Relaxed surfaces of Pt2Si3 (P21/c)

Miller indices refer to the conventional cell with roughly a = 6.7 Å, b = 6.1 Å, c = 15.9 Å, beta = 90.0°. A slab's termination, or an adsorbate's site, needn't be the most stable one. Unless it was free, the lattice is the bulk crystal's, which may come from another functional.

A (10-2) slab with Si4 beyond the crystal's formula (64 Pt and 100 Si atoms), relaxed in r2SCAN:
164
Lattice="12.04 0 0 0 20.7785 0 0 0 25.4103" pbc="T T F"
Si 0.552 7.602 7.873
Si 8.469 17.987 7.859
Si 8.51 1.661 8.432
Si 2.51 1.683 8.493
Si 0.534 12.06 8.46
Si 6.521 12.065 8.462
Pt 1.266 9.843 8.602
Pt 7.296 9.855 8.58
Pt 7.757 20.226 8.58
Pt 1.745 20.252 8.603
Si 11.584 0.185 8.684
Si 9.918 4.633 8.702
Si 3.514 10.617 8.748
Si 9.495 10.569 8.689
Si 11.156 15.017 8.728
Si 5.507 0.218 8.756
Pt 10.719 2.436 8.78
Pt 4.698 2.495 8.834
Si 3.936 4.712 8.78
Si 8.646 7.842 8.775
Pt 10.359 12.818 8.791
Pt 4.337 12.892 8.819
Si 5.105 15.107 8.756
Si 0.39 18.235 8.772
Si 2.771 7.891 8.884
Si 6.257 18.278 8.891
Si 0.911 3.337 9.092
Si 6.948 3.337 9.109
Pt 1.757 5.654 9.143
Si 2.094 13.736 9.117
Si 8.121 13.716 9.079
Pt 7.275 16.039 9.146
Pt 7.835 5.605 9.231
Pt 1.2 15.997 9.23
Si 5.539 6.383 9.449
Pt 10.816 8.613 9.494
Si 3.501 16.769 9.454
Pt 10.256 19.007 9.488
Si 11.415 6.215 9.596
Pt 4.812 8.676 9.603
Si 9.649 16.612 9.59
Pt 4.218 19.062 9.617
Si 0.542 10.294 10.824
Si 6.538 10.283 10.765
Si 2.482 20.667 10.8
Si 8.497 20.686 10.79
Pt 1.241 7.975 10.907
Pt 7.238 7.964 10.889
Pt 1.783 18.348 10.901
Pt 7.799 18.366 10.896
Si 10.003 2.872 11.001
Si 11.068 13.242 11.019
Si 5.037 13.279 11.046
Pt 10.796 0.604 11.091
Si 3.999 2.877 11.066
Pt 10.281 10.973 11.122
Pt 4.773 0.626 11.185
Pt 4.247 11.032 11.153
Pt 1.741 3.643 11.423
Si 2.556 5.969 11.436
Pt 7.302 14.036 11.403
Si 0.444 16.353 11.45
Pt 7.763 3.624 11.452
Si 8.56 5.968 11.474
Pt 1.257 14.01 11.467
Si 6.502 16.364 11.465
Si 9.423 8.719 11.59
Si 11.64 19.125 11.587
Si 3.405 8.777 11.654
Si 5.631 19.153 11.667
Pt 4.809 6.639 11.827
Pt 4.226 17.036 11.836
Si 1 1.359 11.925
Si 7.014 1.352 11.932
Pt 10.849 6.627 11.906
Si 8.035 11.733 11.889
Pt 10.217 17.007 11.903
Si 2.012 11.753 11.966
Si 5.471 4.313 12.168
Si 11.48 4.268 12.164
Si 3.573 14.702 12.168
Si 9.584 14.657 12.162
Si 6.569 7.834 13.243
Si 0.56 7.88 13.246
Si 8.467 18.224 13.242
Si 2.456 18.269 13.248
Si 10.028 0.394 13.445
Si 4.005 0.414 13.522
Pt 1.191 5.521 13.504
Si 5.026 10.796 13.478
Si 11.04 10.788 13.485
Pt 1.823 15.919 13.508
Pt 7.231 5.509 13.584
Pt 7.814 15.89 13.574
Si 6.409 13.773 13.743
Si 2.617 3.429 13.82
Si 8.635 3.37 13.756
Si 0.4 13.801 13.823
Si 3.48 6.179 13.936
Si 5.538 16.562 13.945
Pt 10.783 18.916 13.944
Si 9.484 6.178 13.975
Pt 4.277 8.524 13.958
Pt 10.3 8.504 13.987
Si 11.596 16.573 13.96
Pt 4.738 18.89 14.007
Pt 7.267 11.521 14.226
Pt 7.793 1.116 14.257
Pt 1.759 1.174 14.289
Si 8.041 9.27 14.344
Pt 1.244 11.543 14.319
Si 2.037 9.276 14.409
Si 7.004 19.647 14.364
Si 0.972 19.684 14.391
Pt 4.803 4.184 14.521
Pt 10.799 4.172 14.503
Pt 4.241 14.56 14.514
Pt 10.257 14.577 14.51
Si 5.502 1.864 14.646
Si 11.498 1.853 14.587
Si 3.543 12.24 14.62
Si 9.558 12.259 14.611
Pt 7.228 3.471 15.808
Si 0.625 5.933 15.814
Pt 7.822 13.864 15.794
Si 2.391 16.314 15.82
Pt 1.224 3.534 15.917
Pt 1.784 13.919 15.922
Si 6.501 5.765 15.961
Si 8.539 16.157 15.956
Pt 4.205 6.542 16.179
Pt 10.84 16.929 16.181
Pt 10.283 6.494 16.267
Si 5.092 8.81 16.301
Si 11.129 8.811 16.318
Pt 4.765 16.887 16.264
Si 3.919 19.209 16.331
Si 9.946 19.19 16.293
Si 9.269 4.256 16.527
Si 5.783 14.648 16.52
Si 3.394 4.305 16.635
Si 8.104 7.435 16.63
Pt 1.321 9.711 16.63
Pt 7.342 9.652 16.576
Si 11.651 14.691 16.639
Pt 7.703 20.034 16.591
Pt 1.681 20.108 16.619
Si 8.526 1.53 16.663
Si 2.546 1.579 16.722
Si 2.122 7.514 16.708
Si 6.533 11.929 16.655
Si 0.457 11.962 16.727
Si 6.935 17.819 16.654
Si 0.884 17.909 16.682
Pt 4.744 2.292 16.83
Pt 10.774 2.304 16.808
Pt 4.283 12.7 16.83
Pt 10.295 12.674 16.807
Si 5.519 0.082 16.948
Si 9.53 10.465 16.917
Si 11.506 0.088 16.95
Si 3.53 10.487 16.978
Si 11.488 4.545 17.537
Si 3.571 14.939 17.551

A (10-2) slab with Si6 beyond the crystal's formula (64 Pt and 102 Si atoms), relaxed in r2SCAN:
166
Lattice="12.04 0 0 0 20.7785 0 0 0 25.4103" pbc="T T F"
Si 0.561 7.611 7.825
Si 6.58 7.607 7.819
Si 8.464 17.986 7.852
Si 8.492 1.665 8.422
Si 2.482 1.668 8.473
Si 0.549 12.08 8.482
Si 6.542 12.083 8.454
Pt 1.264 9.853 8.613
Pt 7.277 9.853 8.58
Pt 1.722 20.242 8.586
Pt 7.747 20.226 8.573
Si 5.492 0.202 8.73
Si 11.565 0.196 8.673
Si 3.869 4.657 8.702
Si 9.893 4.65 8.69
Si 9.51 10.608 8.738
Si 11.159 15.037 8.725
Pt 4.674 2.467 8.805
Pt 10.693 2.45 8.774
Si 3.487 10.639 8.755
Pt 10.374 12.842 8.802
Pt 4.354 12.888 8.826
Si 5.105 15.11 8.758
Si 0.374 18.231 8.768
Si 2.734 7.883 8.934
Si 8.753 7.886 8.927
Si 6.252 18.276 8.887
Si 0.889 3.33 9.081
Si 6.916 3.33 9.08
Pt 1.744 5.642 9.148
Pt 7.768 5.643 9.144
Si 8.137 13.732 9.071
Si 2.113 13.751 9.115
Pt 7.275 16.04 9.148
Pt 1.203 16.001 9.228
Si 3.501 16.762 9.446
Pt 4.841 8.644 9.512
Pt 10.863 8.634 9.517
Pt 10.245 19.012 9.483
Si 5.415 6.22 9.576
Si 11.433 6.21 9.58
Si 9.646 16.619 9.593
Pt 4.209 19.058 9.61
Si 0.54 10.3 10.84
Si 6.553 10.306 10.799
Si 2.473 20.664 10.778
Si 8.485 20.687 10.78
Pt 1.227 7.978 10.928
Pt 7.247 7.984 10.917
Pt 1.775 18.348 10.896
Pt 7.788 18.369 10.893
Si 3.98 2.879 11.035
Si 9.999 2.873 10.999
Si 11.083 13.253 11.033
Pt 10.781 0.607 11.083
Pt 4.26 10.992 11.148
Pt 10.284 10.989 11.144
Si 5.053 13.259 11.05
Pt 4.767 0.631 11.168
Pt 1.726 3.644 11.414
Pt 7.755 3.648 11.406
Si 2.553 5.97 11.445
Si 8.569 5.975 11.447
Pt 7.311 14.039 11.404
Si 0.442 16.346 11.448
Pt 1.274 14 11.474
Si 6.5 16.361 11.466
Si 9.437 8.755 11.645
Si 11.631 19.123 11.58
Si 3.415 8.756 11.651
Si 5.617 19.153 11.662
Pt 4.225 17.026 11.828
Si 0.986 1.351 11.898
Si 7.009 1.366 11.917
Pt 4.824 6.64 11.882
Pt 10.843 6.636 11.885
Si 8.053 11.749 11.917
Pt 10.213 17.01 11.905
Si 2.026 11.743 11.971
Si 5.463 4.292 12.15
Si 11.477 4.28 12.141
Si 3.586 14.69 12.168
Si 9.592 14.661 12.172
Si 8.454 18.236 13.242
Si 2.448 18.265 13.238
Si 0.563 7.867 13.269
Si 6.577 7.856 13.261
Si 10.014 0.404 13.439
Si 3.987 0.398 13.494
Pt 1.197 5.512 13.525
Pt 7.216 5.507 13.528
Si 5.031 10.782 13.493
Si 11.054 10.796 13.512
Pt 1.827 15.916 13.505
Pt 7.815 15.9 13.582
Si 6.423 13.773 13.749
Si 2.603 3.393 13.766
Si 8.625 3.391 13.759
Si 0.409 13.803 13.83
Si 5.54 16.565 13.944
Pt 10.766 18.926 13.937
Si 3.471 6.173 13.963
Si 9.487 6.178 13.965
Pt 4.285 8.499 14.004
Pt 10.314 8.504 13.997
Si 11.599 16.58 13.962
Pt 4.729 18.887 14.006
Pt 7.273 11.517 14.243
Pt 1.756 1.158 14.266
Pt 7.78 1.155 14.263
Pt 1.259 11.541 14.327
Si 2.041 9.275 14.411
Si 8.06 9.268 14.375
Si 0.957 19.673 14.377
Si 6.987 19.667 14.36
Pt 4.793 4.163 14.493
Pt 10.813 4.17 14.483
Pt 4.252 14.557 14.517
Pt 10.265 14.578 14.514
Si 5.487 1.841 14.611
Si 11.5 1.847 14.57
Si 3.555 12.239 14.63
Si 9.567 12.262 14.633
Si 0.607 5.937 15.831
Si 6.625 5.927 15.834
Pt 7.831 13.868 15.801
Si 2.394 16.307 15.817
Pt 1.177 3.513 15.893
Pt 7.199 3.504 15.898
Pt 1.795 13.914 15.927
Si 8.539 16.164 15.964
Pt 10.837 16.925 16.183
Pt 4.272 6.505 16.266
Pt 10.296 6.505 16.262
Si 5.124 8.817 16.33
Si 11.151 8.817 16.329
Pt 4.765 16.886 16.262
Si 3.903 19.194 16.339
Si 9.927 19.175 16.295
Si 3.287 4.261 16.483
Si 9.306 4.264 16.476
Si 5.788 14.65 16.524
Pt 1.347 9.697 16.637
Pt 7.366 9.68 16.606
Si 11.666 14.695 16.642
Pt 7.686 20.038 16.584
Pt 1.666 20.084 16.608
Si 2.53 1.54 16.672
Si 8.553 1.508 16.655
Si 2.147 7.497 16.72
Si 8.171 7.49 16.709
Si 6.548 11.946 16.68
Si 0.475 11.952 16.737
Si 6.935 17.816 16.652
Si 0.881 17.889 16.685
Pt 4.763 2.294 16.83
Pt 10.776 2.295 16.797
Pt 4.293 12.7 16.838
Pt 10.318 12.684 16.824
Si 11.491 0.067 16.928
Si 9.558 10.48 16.938
Si 5.498 0.064 16.956
Si 3.548 10.483 16.988
Si 5.46 4.54 17.591
Si 11.479 4.536 17.586
Si 3.576 14.94 17.558

A (10-2) slab with Si2 beyond the crystal's formula (64 Pt and 98 Si atoms), relaxed in r2SCAN:
162
Lattice="12.04 0 0 0 20.7785 0 0 0 25.4103" pbc="T T F"
Si 8.485 13.675 7.881
Si 8.555 18.137 8.448
Si 0.528 7.723 8.488
Si 6.521 7.724 8.468
Si 2.543 18.147 8.493
Pt 1.299 5.525 8.603
Pt 7.313 5.522 8.574
Pt 1.76 15.941 8.602
Pt 7.782 15.922 8.587
Si 2.685 3.538 8.746
Si 8.705 3.54 8.744
Si 9.534 6.224 8.68
Si 3.513 6.257 8.693
Si 11.168 10.691 8.721
Si 11.603 16.667 8.709
Si 3.988 0.386 8.774
Si 10.01 0.379 8.767
Pt 4.331 8.549 8.807
Pt 10.353 8.499 8.782
Si 5.107 10.77 8.758
Si 0.405 13.922 8.779
Si 5.532 16.676 8.765
Pt 10.756 18.935 8.811
Pt 4.739 18.95 8.843
Si 6.271 13.969 8.893
Si 2.092 9.402 9.131
Si 8.115 9.384 9.092
Pt 7.278 11.721 9.149
Si 0.959 19.812 9.112
Si 6.989 19.808 9.118
Pt 1.852 1.308 9.22
Pt 7.875 1.308 9.221
Pt 1.209 11.679 9.23
Si 5.551 2.091 9.438
Si 11.569 2.081 9.444
Si 3.511 12.45 9.461
Pt 10.271 14.69 9.486
Pt 4.769 4.344 9.58
Pt 10.792 4.334 9.59
Si 9.659 12.289 9.595
Pt 4.229 14.745 9.616
Si 6.538 5.962 10.749
Si 0.525 5.954 10.786
Si 2.5 16.353 10.798
Si 8.51 16.379 10.8
Pt 1.226 3.636 10.883
Pt 7.246 3.643 10.876
Pt 1.8 14.033 10.905
Pt 7.806 14.058 10.899
Si 11.055 8.947 11.018
Si 5.018 8.954 11.038
Si 10.021 19.327 11.028
Pt 4.24 6.702 11.137
Pt 10.269 6.7 11.14
Pt 10.806 17.058 11.106
Si 4.001 19.335 11.064
Pt 4.792 17.086 11.192
Pt 7.29 9.726 11.392
Si 0.451 12.042 11.448
Si 2.547 1.651 11.467
Si 8.564 1.657 11.471
Pt 1.255 9.696 11.465
Si 6.506 12.055 11.462
Pt 1.747 20.086 11.468
Pt 7.778 20.093 11.465
Si 3.39 4.428 11.606
Si 9.411 4.43 11.609
Si 11.658 14.81 11.592
Si 5.641 14.84 11.672
Pt 4.822 2.311 11.83
Pt 10.841 2.307 11.838
Pt 4.235 12.722 11.842
Si 1.99 7.424 11.937
Si 8.019 7.424 11.885
Pt 10.224 12.704 11.902
Si 1.006 17.802 11.933
Si 7.028 17.82 11.955
Si 3.57 10.388 12.166
Si 9.572 10.356 12.157
Si 5.473 20.764 12.185
Si 11.488 20.753 12.177
Si 0.552 3.542 13.233
Si 6.567 3.531 13.225
Si 8.47 13.907 13.244
Si 2.468 13.939 13.253
Si 5.012 6.475 13.455
Si 11.034 6.493 13.478
Pt 1.816 11.591 13.508
Si 4.021 16.871 13.526
Si 10.05 16.871 13.473
Pt 1.199 1.209 13.572
Pt 7.218 1.205 13.58
Pt 7.805 11.572 13.569
Si 6.399 9.455 13.738
Si 0.383 9.485 13.819
Si 2.629 19.865 13.801
Si 8.65 19.866 13.804
Si 3.476 1.859 13.939
Si 9.493 1.865 13.943
Pt 4.262 4.202 13.946
Pt 10.293 4.209 13.942
Si 5.534 12.24 13.948
Pt 10.785 14.598 13.945
Si 11.589 12.253 13.962
Pt 4.75 14.569 14.018
Pt 7.248 7.209 14.218
Si 8.039 4.959 14.347
Pt 1.234 7.237 14.304
Pt 1.771 17.595 14.27
Pt 7.8 17.592 14.273
Si 2.019 4.968 14.383
Si 0.985 15.348 14.392
Si 7.022 15.341 14.373
Pt 4.234 10.237 14.511
Pt 10.24 10.261 14.505
Pt 4.794 20.651 14.535
Pt 10.814 20.659 14.528
Si 3.53 7.916 14.611
Si 9.54 7.942 14.612
Si 11.515 18.341 14.624
Si 5.502 18.333 14.661
Pt 7.811 9.55 15.794
Si 2.381 12.006 15.815
Pt 1.248 19.961 15.821
Pt 7.271 19.95 15.83
Pt 1.769 9.605 15.925
Si 8.529 11.845 15.949
Si 0.471 1.436 15.967
Si 6.489 1.425 15.973
Pt 4.165 2.209 16.189
Pt 10.188 2.208 16.19
Pt 10.832 12.616 16.18
Si 5.051 4.486 16.292
Si 11.081 4.482 16.298
Pt 4.762 12.574 16.262
Si 3.925 14.911 16.318
Si 9.948 14.892 16.279
Si 5.769 10.325 16.517
Si 2.03 3.137 16.643
Si 8.052 3.13 16.636
Pt 7.301 5.345 16.567
Pt 1.284 5.36 16.599
Si 6.508 7.619 16.645
Si 11.635 10.373 16.632
Pt 7.709 15.745 16.603
Pt 1.687 15.796 16.628
Si 0.437 7.628 16.701
Si 6.933 13.524 16.652
Si 0.872 13.604 16.689
Si 8.528 18.037 16.717
Si 2.506 18.071 16.73
Si 3.335 20.755 16.666
Si 9.355 20.756 16.664
Pt 4.258 8.373 16.823
Pt 10.28 8.354 16.809
Pt 4.727 18.772 16.836
Pt 10.741 18.77 16.807
Si 9.497 6.148 16.918
Si 5.519 16.57 16.942
Si 11.512 16.572 16.922
Si 3.486 6.157 16.962
Si 3.555 10.619 17.529

A (10-2) slab with Si2 beyond the crystal's formula (32 Pt and 50 Si atoms), relaxed in r2SCAN:
82
Lattice="6.02 0 0 0 20.7785 0 0 0 25.4103" pbc="T T F"
Si 2.461 13.68 7.833
Si 0.536 7.714 8.466
Si 2.517 18.157 8.477
Pt 1.312 5.516 8.579
Pt 1.77 15.93 8.601
Si 2.694 3.532 8.74
Si 3.529 6.234 8.667
Si 5.169 10.709 8.699
Si 3.985 0.391 8.776
Pt 4.355 8.513 8.777
Si 5.564 16.699 8.76
Pt 4.719 18.948 8.833
Si 0.292 13.959 8.934
Si 2.118 9.385 9.096
Pt 1.272 11.712 9.146
Si 0.943 19.822 9.111
Pt 1.85 1.309 9.221
Si 5.55 2.084 9.436
Pt 4.201 14.708 9.513
Pt 4.778 4.338 9.581
Si 3.627 12.281 9.584
Si 0.531 5.956 10.753
Si 2.488 16.381 10.824
Pt 1.234 3.639 10.878
Pt 1.794 14.057 10.929
Si 5.036 8.951 11.012
Pt 4.255 6.703 11.127
Si 3.989 19.327 11.053
Pt 4.781 17.058 11.155
Pt 1.271 9.723 11.405
Si 0.462 12.052 11.443
Si 2.547 1.649 11.471
Pt 1.744 20.087 11.469
Si 3.399 4.428 11.603
Si 5.625 14.828 11.652
Pt 4.825 2.305 11.829
Si 2.003 7.427 11.894
Pt 4.212 12.714 11.889
Si 0.991 17.816 11.96
Si 3.562 10.361 12.142
Si 5.463 20.754 12.185
Si 0.557 3.541 13.225
Si 2.458 13.933 13.268
Si 5.029 6.479 13.45
Pt 1.808 11.581 13.521
Si 4.017 16.868 13.517
Pt 1.195 1.212 13.582
Si 0.395 9.467 13.759
Si 2.621 19.867 13.807
Si 3.473 1.867 13.939
Pt 4.276 4.207 13.942
Si 5.558 12.243 13.968
Pt 4.749 14.572 14.005
Pt 1.239 7.236 14.256
Pt 1.765 17.591 14.283
Si 2.031 4.968 14.358
Si 0.984 15.343 14.399
Pt 4.226 10.238 14.482
Pt 4.786 20.656 14.533
Si 3.532 7.914 14.586
Si 5.489 18.339 14.657
Si 2.393 12.013 15.827
Pt 1.242 19.957 15.829
Pt 1.819 9.587 15.897
Si 0.47 1.432 15.974
Pt 4.17 2.207 16.19
Si 5.077 4.472 16.299
Pt 4.748 12.583 16.265
Si 3.902 14.91 16.314
Si 5.728 10.336 16.476
Si 2.035 3.125 16.634
Pt 1.301 5.347 16.577
Pt 1.665 15.782 16.633
Si 0.456 7.596 16.65
Si 0.851 13.586 16.711
Si 2.491 18.061 16.744
Si 3.326 20.763 16.67
Pt 4.251 8.365 16.809
Pt 4.708 18.779 16.831
Si 3.503 6.138 16.933
Si 5.484 16.581 16.945
Si 3.559 10.614 17.578

A (10-2) slab with Si2 beyond the crystal's formula (64 Pt and 98 Si atoms), relaxed in r2SCAN:
162
Lattice="6.02 0 0 0 41.557 0 0 0 25.4103" pbc="T T F"
Si 2.451 13.685 7.834
Si 0.546 7.707 8.464
Si 2.482 18.164 8.473
Si 0.459 28.52 8.484
Si 2.578 38.895 8.491
Pt 1.336 5.512 8.579
Pt 1.749 15.935 8.6
Pt 1.246 26.317 8.592
Pt 1.76 36.698 8.591
Si 2.725 3.53 8.744
Si 3.554 6.227 8.666
Si 5.166 10.711 8.699
Si 2.634 24.329 8.747
Si 3.462 27.035 8.708
Si 5.565 37.412 8.706
Si 4.027 0.369 8.776
Pt 4.364 8.512 8.779
Si 5.542 16.705 8.762
Pt 4.683 18.952 8.829
Si 3.94 21.173 8.764
Pt 4.278 29.322 8.817
Si 5.05 31.539 8.77
Si 0.359 34.718 8.752
Pt 4.779 39.708 8.825
Si 0.279 13.959 8.932
Si 2.123 9.384 9.096
Pt 1.269 11.712 9.147
Si 0.906 19.826 9.104
Si 2.036 30.186 9.13
Si 1.006 40.571 9.138
Pt 1.895 1.303 9.23
Pt 1.803 22.091 9.213
Pt 1.165 32.476 9.224
Si 5.589 2.079 9.449
Si 5.502 22.87 9.432
Si 3.494 33.256 9.445
Pt 4.187 14.709 9.51
Pt 4.81 4.336 9.585
Si 3.622 12.281 9.584
Pt 4.723 25.122 9.582
Pt 4.29 35.51 9.586
Si 0.556 5.962 10.752
Si 2.466 16.381 10.825
Si 0.481 26.74 10.775
Si 2.528 37.137 10.771
Pt 1.268 3.649 10.881
Pt 1.784 14.056 10.926
Pt 1.178 24.417 10.877
Pt 1.81 34.819 10.884
Si 5.048 8.958 11.011
Si 3.946 19.319 11.047
Si 5.004 29.723 11.042
Si 4.058 40.125 11.049
Pt 4.278 6.709 11.126
Pt 4.757 17.055 11.156
Pt 4.207 27.474 11.152
Pt 4.826 37.87 11.15
Pt 1.283 9.727 11.404
Si 0.459 12.049 11.443
Si 2.594 1.667 11.473
Pt 1.701 20.079 11.461
Si 2.491 22.424 11.464
Pt 1.243 30.479 11.462
Si 0.479 32.833 11.469
Pt 1.801 40.88 11.474
Si 3.432 4.437 11.609
Si 5.613 14.829 11.649
Si 3.342 25.206 11.606
Si 5.667 35.603 11.615
Pt 4.868 2.324 11.838
Pt 4.767 23.077 11.826
Pt 4.225 33.489 11.836
Si 2.026 7.433 11.892
Pt 4.209 12.715 11.888
Si 1.963 28.192 11.929
Si 1.052 38.591 11.927
Si 0.964 17.809 11.961
Si 3.571 10.362 12.145
Si 5.522 -0.004 12.185
Si 5.417 20.749 12.177
Si 3.549 31.163 12.173
Si 0.603 3.545 13.234
Si 0.498 24.298 13.225
Si 2.471 34.688 13.237
Si 2.449 13.932 13.265
Si 5.056 6.486 13.45
Pt 1.811 11.58 13.522
Si 3.994 16.862 13.518
Si 4.968 27.26 13.483
Si 4.057 37.66 13.481
Pt 1.253 1.218 13.584
Pt 1.152 21.971 13.572
Pt 1.795 32.363 13.575
Si 0.407 9.466 13.761
Si 2.588 19.858 13.802
Si 0.353 30.249 13.795
Si 2.678 40.646 13.804
Si 3.529 1.871 13.946
Pt 4.319 4.216 13.949
Si 3.426 22.628 13.937
Pt 4.219 24.971 13.936
Si 5.541 33.018 13.942
Pt 4.777 35.373 13.949
Si 5.561 12.246 13.967
Pt 4.737 14.568 14.006
Pt 1.263 7.24 14.254
Pt 1.742 17.586 14.284
Pt 1.194 27.982 14.26
Pt 1.813 38.378 14.258
Si 2.074 4.976 14.364
Si 0.972 15.337 14.4
Si 1.962 25.726 14.361
Si 1.016 36.129 14.368
Pt 4.236 10.238 14.484
Pt 4.752 20.646 14.529
Pt 4.211 31.033 14.526
Pt 4.842 41.435 14.533
Si 3.554 7.914 14.585
Si 3.492 28.715 14.639
Si 5.539 39.112 14.635
Si 5.464 18.333 14.658
Si 2.398 12.013 15.826
Pt 1.21 19.958 15.825
Pt 1.73 30.342 15.824
Pt 1.297 40.73 15.829
Pt 1.833 9.586 15.901
Si 0.518 1.425 15.978
Si 0.431 22.216 15.961
Si 2.526 32.596 15.966
Pt 4.217 2.203 16.197
Pt 4.125 22.991 16.181
Pt 4.855 33.376 16.186
Si 5.114 4.468 16.306
Pt 4.751 12.583 16.264
Si 3.897 14.911 16.314
Si 5.014 25.281 16.272
Si 3.984 35.666 16.28
Si 5.741 10.336 16.478
Si 2.08 3.122 16.646
Pt 1.337 5.343 16.582
Si 0.478 7.589 16.649
Pt 1.656 15.783 16.632
Si 1.993 23.926 16.634
Pt 1.241 26.144 16.586
Si 0.97 34.313 16.641
Pt 1.742 36.53 16.593
Si 0.854 13.584 16.711
Si 2.466 18.068 16.744
Si 3.295 20.764 16.666
Si 0.455 28.439 16.704
Si 5.661 31.134 16.658
Si 2.558 38.816 16.702
Si 3.386 41.523 16.663
Pt 4.271 8.36 16.81
Pt 4.684 18.783 16.831
Pt 4.26 29.154 16.819
Pt 4.774 39.535 16.818
Si 3.538 6.131 16.938
Si 5.474 16.588 16.947
Si 3.442 26.956 16.919
Si 5.561 37.332 16.926
Si 3.569 10.61 17.576

A (10-2) slab with Si6 beyond the crystal's formula (64 Pt and 102 Si atoms), relaxed in r2SCAN:
166
Lattice="12.04 0 0 0 20.7785 0 0 0 25.9997" pbc="T T F"
Si 9.017 11.669 7.788
Si 8.976 14.069 7.869
Si 0.552 3.298 8.173
Si 8.544 18.118 8.702
Si 6.46 7.716 8.766
Si 0.499 7.764 8.771
Si 11.017 10.775 8.783
Pt 7.762 15.892 8.788
Si 2.542 18.168 8.792
Pt 1.25 5.542 8.898
Pt 7.291 5.529 8.888
Pt 1.793 15.954 8.858
Si 9.926 0.34 9
Si 9.487 6.253 9.013
Si 0.402 13.979 9.024
Si 5.505 16.642 9.025
Si 11.664 16.743 8.951
Si 3.955 0.395 9.059
Si 8.646 3.525 9.078
Si 3.501 6.295 9.058
Pt 10.326 8.526 9.111
Pt 4.29 8.572 9.146
Si 4.997 10.79 9.084
Si 6.324 13.923 9.113
Pt 10.741 18.938 9.068
Pt 4.727 18.957 9.115
Si 2.768 3.594 9.178
Pt 1.773 1.349 9.431
Si 2.047 9.448 9.415
Pt 7.182 11.616 9.443
Si 0.933 19.815 9.38
Si 6.976 19.787 9.39
Pt 7.838 1.29 9.524
Si 8.076 9.31 9.484
Pt 1.083 11.714 9.455
Si 3.414 12.468 9.73
Pt 10.297 14.853 9.715
Si 5.541 2.069 9.751
Pt 10.814 4.302 9.794
Si 11.43 1.91 9.898
Pt 4.81 4.361 9.906
Pt 4.241 14.715 9.889
Si 9.553 12.51 9.968
Si 8.478 16.386 11.032
Si 0.537 5.99 11.119
Si 6.542 5.963 11.079
Si 2.484 16.335 11.073
Pt 7.233 3.643 11.189
Pt 1.239 3.666 11.203
Pt 1.769 14.01 11.178
Pt 7.838 14.045 11.163
Si 11.067 8.923 11.31
Si 4.008 19.345 11.342
Si 10.009 19.337 11.293
Pt 10.277 6.644 11.445
Si 5.04 8.946 11.371
Pt 4.773 17.094 11.439
Pt 10.791 17.077 11.396
Pt 4.245 6.707 11.465
Si 2.557 1.655 11.724
Si 0.401 12.012 11.706
Pt 1.746 20.107 11.709
Pt 7.765 20.095 11.737
Si 8.565 1.654 11.767
Pt 1.25 9.699 11.775
Pt 7.297 9.69 11.764
Si 6.495 12.04 11.753
Si 9.419 4.39 11.889
Si 5.643 14.821 11.911
Si 11.626 14.776 11.862
Si 3.403 4.458 11.959
Pt 4.807 2.324 12.129
Pt 4.215 12.701 12.126
Pt 10.854 2.311 12.207
Si 8.034 7.399 12.231
Si 1.002 17.815 12.198
Si 7.011 17.821 12.202
Si 2.019 7.438 12.27
Pt 10.203 12.645 12.252
Si 3.567 10.378 12.446
Si 5.471 0 12.457
Si 9.572 10.297 12.481
Si 11.483 20.729 12.459
Si 6.569 3.516 13.543
Si 0.557 3.566 13.541
Si 2.469 13.997 13.519
Si 8.473 13.916 13.554
Pt 1.837 11.65 13.748
Si 10.021 16.857 13.73
Pt 1.187 1.205 13.792
Si 5.029 6.474 13.798
Si 11.038 6.48 13.802
Si 4.006 16.896 13.768
Pt 7.233 1.192 13.871
Pt 7.825 11.594 13.873
Si 8.637 19.837 14.041
Si 0.414 9.519 14.138
Si 6.397 9.473 14.088
Si 2.621 19.905 14.111
Si 3.475 1.862 14.233
Si 5.545 12.255 14.246
Pt 4.743 14.604 14.236
Pt 10.79 14.596 14.225
Si 9.483 1.861 14.275
Pt 4.275 4.2 14.262
Pt 10.294 4.188 14.291
Si 11.639 12.283 14.294
Pt 7.795 17.588 14.535
Pt 1.249 7.218 14.604
Pt 7.267 7.201 14.561
Si 7 15.349 14.629
Pt 1.763 17.651 14.555
Si 8.032 4.95 14.658
Si 2.031 4.958 14.706
Si 0.973 15.372 14.69
Pt 4.202 10.249 14.837
Pt 10.271 10.284 14.821
Pt 10.801 20.629 14.796
Pt 4.807 20.652 14.811
Si 9.556 7.96 14.927
Si 5.498 18.332 14.92
Si 11.503 18.305 14.881
Si 3.562 7.909 14.968
Si 2.487 11.785 16.032
Si 0.61 1.607 16.102
Pt 7.799 9.58 16.111
Pt 7.23 19.934 16.094
Si 6.499 1.447 16.249
Pt 1.226 19.992 16.206
Pt 1.743 9.441 16.285
Si 8.626 11.826 16.27
Pt 4.202 2.226 16.475
Pt 10.957 12.581 16.544
Si 3.964 14.985 16.516
Pt 10.267 2.167 16.568
Si 5.064 4.508 16.609
Si 11.107 4.48 16.62
Pt 4.858 12.678 16.557
Si 9.993 14.847 16.585
Si 9.272 20.701 16.822
Si 8.085 3.121 16.94
Pt 7.313 5.338 16.884
Pt 1.299 5.357 16.932
Si 5.717 10.371 16.886
Si 7.043 13.505 16.916
Pt 7.75 15.722 16.854
Pt 1.714 15.769 16.888
Si 8.539 18 16.942
Si 3.394 20.77 16.922
Si 2.114 3.176 16.999
Si 0.376 7.551 17.049
Si 6.535 7.653 16.975
Si 11.638 10.315 16.976
Si 2.553 18.042 16.987
Pt 10.247 8.341 17.141
Pt 4.749 18.766 17.112
Pt 10.79 18.753 17.102
Si 9.498 6.126 17.207
Pt 4.278 8.402 17.211
Si 1.023 13.52 17.216
Si 11.541 16.531 17.228
Si 5.58 16.579 17.233
Si 3.496 6.177 17.298
Si 11.488 0.218 17.827
Si 3.064 10.226 18.131
Si 3.023 12.625 18.212
